Relaxed structures from a DFT study of BC adsorbed on Al-terminated Al3Ti(110)

They can include metastable forms and reference structures, such as a clean host or a free molecule. Learned potentials proposed many of the starting structures, and made any amorphous part.

A slab (Al66BCTi18), relaxed in rev-vdW-DF2 with the first 48 atoms held:
86
Lattice="10.842 0 0 -2.7105 12.9145 0 0 0 22.5" pbc="T T F"
Al 1.355 2.152 6
Al 4.066 2.152 6
Al 6.776 2.152 6
Al 9.487 2.152 6
Al -1.355 6.457 6
Al 1.355 6.457 6
Al 4.066 6.457 6
Al 6.776 6.457 6
Al -1.355 10.762 6
Al 1.355 10.762 6
Al 4.066 10.762 6
Al 6.776 10.762 6
Al 0 0 7.355
Ti 2.711 0 7.355
Al 5.421 0 7.355
Ti 8.132 0 7.355
Ti 0 4.305 7.355
Al 2.71 4.305 7.355
Ti 5.421 4.305 7.355
Al 8.132 4.305 7.355
Al 0 8.61 7.355
Ti 2.711 8.61 7.355
Al 5.421 8.61 7.355
Ti 8.131 8.61 7.355
Al 1.355 2.152 8.71
Al 4.066 2.152 8.71
Al 6.776 2.152 8.71
Al 9.487 2.152 8.71
Al -1.355 6.457 8.71
Al 1.355 6.457 8.71
Al 4.066 6.457 8.71
Al 6.776 6.457 8.71
Al -1.355 10.762 8.71
Al 1.355 10.762 8.71
Al 4.066 10.762 8.71
Al 6.776 10.762 8.71
Ti 0 0 10.066
Al 2.711 0 10.066
Ti 5.421 0 10.066
Al 8.132 0 10.066
Al 0 4.305 10.066
Ti 2.71 4.305 10.066
Al 5.421 4.305 10.066
Ti 8.132 4.305 10.066
Ti 0 8.61 10.066
Al 2.711 8.61 10.066
Ti 5.421 8.61 10.066
Al 8.131 8.61 10.066
Al 1.346 2.111 11.417
Al 4.079 2.118 11.426
Al 6.781 2.163 11.417
Al 9.483 2.165 11.419
Al 6.783 6.445 11.418
Al 9.485 6.447 11.418
Al 1.343 6.497 11.416
Al 4.077 6.49 11.425
Al -1.343 10.76 11.414
Al 1.362 10.764 11.411
Al 4.065 10.76 11.415
Al 6.781 10.763 11.418
Al 2.74 4.303 12.446
Ti 2.716 0.041 12.834
Ti 2.713 8.565 12.832
Ti 8.14 8.615 12.782
Ti 5.428 12.91 12.78
Ti 0.096 4.305 12.957
Ti 5.34 4.303 13.002
Al 8.135 4.305 13.007
Al -0.004 8.64 12.965
Al 5.434 8.631 12.971
Al 2.725 12.889 12.974
Al 8.128 12.886 12.964
Al 6.815 2.095 14.069
Al 9.491 2.096 14.074
Al -1.352 6.514 14.073
Al 6.815 6.514 14.07
Al -1.357 10.778 14.078
Al 1.36 10.757 14.073
Al 4.075 10.751 14.074
Al 6.779 10.761 14.079
Al 4.101 2.121 14.154
Al 1.383 2.192 14.165
C 1.85 4.304 14.229
Al 1.382 6.417 14.163
Al 4.1 6.486 14.155
B 3.364 4.303 14.423

A slab (Al66BCTi18), relaxed in rev-vdW-DF2 with the first 48 atoms held:
86
Lattice="10.842 0 0 -2.7105 12.9145 0 0 0 22.5" pbc="T T F"
Al 1.355 2.152 6
Al 4.066 2.152 6
Al 6.776 2.152 6
Al 9.487 2.152 6
Al -1.355 6.457 6
Al 1.355 6.457 6
Al 4.066 6.457 6
Al 6.776 6.457 6
Al -1.355 10.762 6
Al 1.355 10.762 6
Al 4.066 10.762 6
Al 6.776 10.762 6
Al 0 0 7.355
Ti 2.711 0 7.355
Al 5.421 0 7.355
Ti 8.132 0 7.355
Ti 0 4.305 7.355
Al 2.71 4.305 7.355
Ti 5.421 4.305 7.355
Al 8.132 4.305 7.355
Al 0 8.61 7.355
Ti 2.711 8.61 7.355
Al 5.421 8.61 7.355
Ti 8.131 8.61 7.355
Al 1.355 2.152 8.71
Al 4.066 2.152 8.71
Al 6.776 2.152 8.71
Al 9.487 2.152 8.71
Al -1.355 6.457 8.71
Al 1.355 6.457 8.71
Al 4.066 6.457 8.71
Al 6.776 6.457 8.71
Al -1.355 10.762 8.71
Al 1.355 10.762 8.71
Al 4.066 10.762 8.71
Al 6.776 10.762 8.71
Ti 0 0 10.066
Al 2.711 0 10.066
Ti 5.421 0 10.066
Al 8.132 0 10.066
Al 0 4.305 10.066
Ti 2.71 4.305 10.066
Al 5.421 4.305 10.066
Ti 8.132 4.305 10.066
Ti 0 8.61 10.066
Al 2.711 8.61 10.066
Ti 5.421 8.61 10.066
Al 8.131 8.61 10.066
Al 4.079 2.132 11.435
Al 6.758 2.133 11.434
Al 1.355 2.153 11.404
Al 9.484 2.153 11.404
Al -1.354 6.463 11.399
Al 1.35 6.461 11.397
Al 4.071 6.479 11.435
Al 6.767 6.478 11.436
Al -1.356 10.759 11.41
Al 1.357 10.765 11.407
Al 4.066 10.76 11.407
Al 6.773 10.757 11.41
Ti 5.416 4.351 12.705
Ti 2.71 0.01 12.801
Ti 8.122 0.012 12.8
Ti -0.004 4.302 12.755
Al 2.657 4.289 12.835
Al 8.176 4.291 12.837
Ti 2.712 8.59 12.802
Ti 8.121 8.591 12.806
Al 5.417 0.053 13.009
Al -0.002 8.617 12.979
Al 5.415 8.592 12.984
Al 8.126 12.896 12.979
Al 1.328 6.425 14.05
Al 1.336 2.154 14.062
Al 9.496 2.154 14.06
Al -1.338 6.424 14.052
Al -1.359 10.758 14.07
Al 1.358 10.776 14.059
Al 4.055 10.774 14.055
Al 6.764 10.756 14.065
Al 4.032 2.156 14.164
Al 6.8 2.156 14.163
Al 3.998 6.505 14.187
Al 6.834 6.505 14.189
C 5.415 5.204 14.743
B 5.419 3.743 14.861

A slab (Al66BCTi18), relaxed in rev-vdW-DF2 with the first 48 atoms held:
86
Lattice="10.842 0 0 -2.7105 12.9145 0 0 0 22.5" pbc="T T F"
Al 1.355 2.152 6
Al 4.066 2.152 6
Al 6.776 2.152 6
Al 9.487 2.152 6
Al -1.355 6.457 6
Al 1.355 6.457 6
Al 4.066 6.457 6
Al 6.776 6.457 6
Al -1.355 10.762 6
Al 1.355 10.762 6
Al 4.066 10.762 6
Al 6.776 10.762 6
Al 0 0 7.355
Ti 2.711 0 7.355
Al 5.421 0 7.355
Ti 8.132 0 7.355
Ti 0 4.305 7.355
Al 2.71 4.305 7.355
Ti 5.421 4.305 7.355
Al 8.132 4.305 7.355
Al 0 8.61 7.355
Ti 2.711 8.61 7.355
Al 5.421 8.61 7.355
Ti 8.131 8.61 7.355
Al 1.355 2.152 8.71
Al 4.066 2.152 8.71
Al 6.776 2.152 8.71
Al 9.487 2.152 8.71
Al -1.355 6.457 8.71
Al 1.355 6.457 8.71
Al 4.066 6.457 8.71
Al 6.776 6.457 8.71
Al -1.355 10.762 8.71
Al 1.355 10.762 8.71
Al 4.066 10.762 8.71
Al 6.776 10.762 8.71
Ti 0 0 10.066
Al 2.711 0 10.066
Ti 5.421 0 10.066
Al 8.132 0 10.066
Al 0 4.305 10.066
Ti 2.71 4.305 10.066
Al 5.421 4.305 10.066
Ti 8.132 4.305 10.066
Ti 0 8.61 10.066
Al 2.711 8.61 10.066
Ti 5.421 8.61 10.066
Al 8.131 8.61 10.066
Al 1.354 2.143 11.4
Al 4.072 2.143 11.447
Al 6.776 2.141 11.429
Al 9.495 2.148 11.392
Al -1.355 6.457 11.392
Al 1.355 6.457 11.41
Al 4.064 6.481 11.377
Al -1.352 10.765 11.414
Al 1.358 10.768 11.413
Al 4.069 10.766 11.411
Al 6.782 10.761 11.407
Al 6.756 6.453 11.469
Ti 5.391 4.273 12.713
Ti 2.718 0.02 12.809
Ti 8.134 0.02 12.789
Ti -0.008 4.312 12.76
Ti 2.71 8.617 12.784
Ti 8.132 8.586 12.813
Al 2.673 4.313 12.862
Al 8.167 4.344 12.86
Al 0.001 8.636 12.975
Al 5.417 8.582 13.016
Al -2.705 12.913 12.974
Al 2.708 12.913 12.953
Al 9.527 2.191 14.038
Al 4.039 6.461 14.019
Al 1.34 2.185 14.057
Al -1.313 6.466 14.053
Al 1.363 6.468 14.063
Al -1.354 10.77 14.073
Al 1.36 10.768 14.072
Al 4.074 10.759 14.063
Al 6.775 10.756 14.061
Al 6.883 1.996 14.192
Al 4.019 2.142 14.183
Al 6.815 6.478 14.258
C 5.49 3.294 14.78
B 6.066 4.616 14.864
